Relaxed crystal structures

LiCoGe (P4/nmm), relaxed in r2SCAN:
{"group": "P4/nmm", "origin": 2, "cell": {"a": 3.783, "c": 6.125}, "sites": [["Co", "2a", 0.75, 0.25, 0], ["Ge", "2c", 0.25, 0.25, 0.2146], ["Li", "2c", 0.25, 0.25, 0.6697]]}

FeCoGe2 (P-3m1), relaxed in r2SCAN:
{"group": "P-3m1", "cell": {"a": 3.666, "c": 4.923}, "sites": [["Fe", "1a", 0, 0, 0], ["Co", "1b", 0, 0, 0.5], ["Ge", "2d", "1/3", "2/3", 0.2708]]}

Mn3Co2Ge3 (P63/mcm), relaxed in r2SCAN:
{"group": "P6_3/mcm", "cell": {"a": 7.013, "c": 4.926}, "sites": [["Co", "4d", "1/3", "2/3", 0], ["Mn", "6g", 0.2349, 0, 0.25], ["Ge", "6g", 0.5964, 0, 0.25]]}

Mn2CoGe (Cm), relaxed in r2SCAN:
{"group": "Cm", "cell": {"a": 9.337, "b": 5.278, "c": 7.105, "beta": 115.78}, "sites": [["Mn", "2a", 0, 0, 0], ["Mn", "2a", 0.4533, 0, 0.3499], ["Mn", "4b", 0.1991, 0.2497, 0.3422], ["Mn", "4b", 0.2527, 0.2452, 0.0034], ["Co", "2a", 0.2334, 0, 0.6558], ["Co", "4b", 0.4777, 0.2511, 0.6764], ["Ge", "2a", 0.5013, 0, 0.9976], ["Ge", "2a", 0.7253, 0, 0.6735], ["Ge", "2a", 0.9554, 0, 0.3553]]}

Mn4Co3Ge (P-6m2), relaxed in r2SCAN:
{"group": "P-6m2", "cell": {"a": 5.281, "c": 4.257}, "sites": [["Ge", "1a", 0, 0, 0], ["Co", "3j", 0.5133, 0.4867, 0], ["Mn", "1d", "1/3", "2/3", 0.5], ["Mn", "3k", 0.8352, 0.1648, 0.5]]}
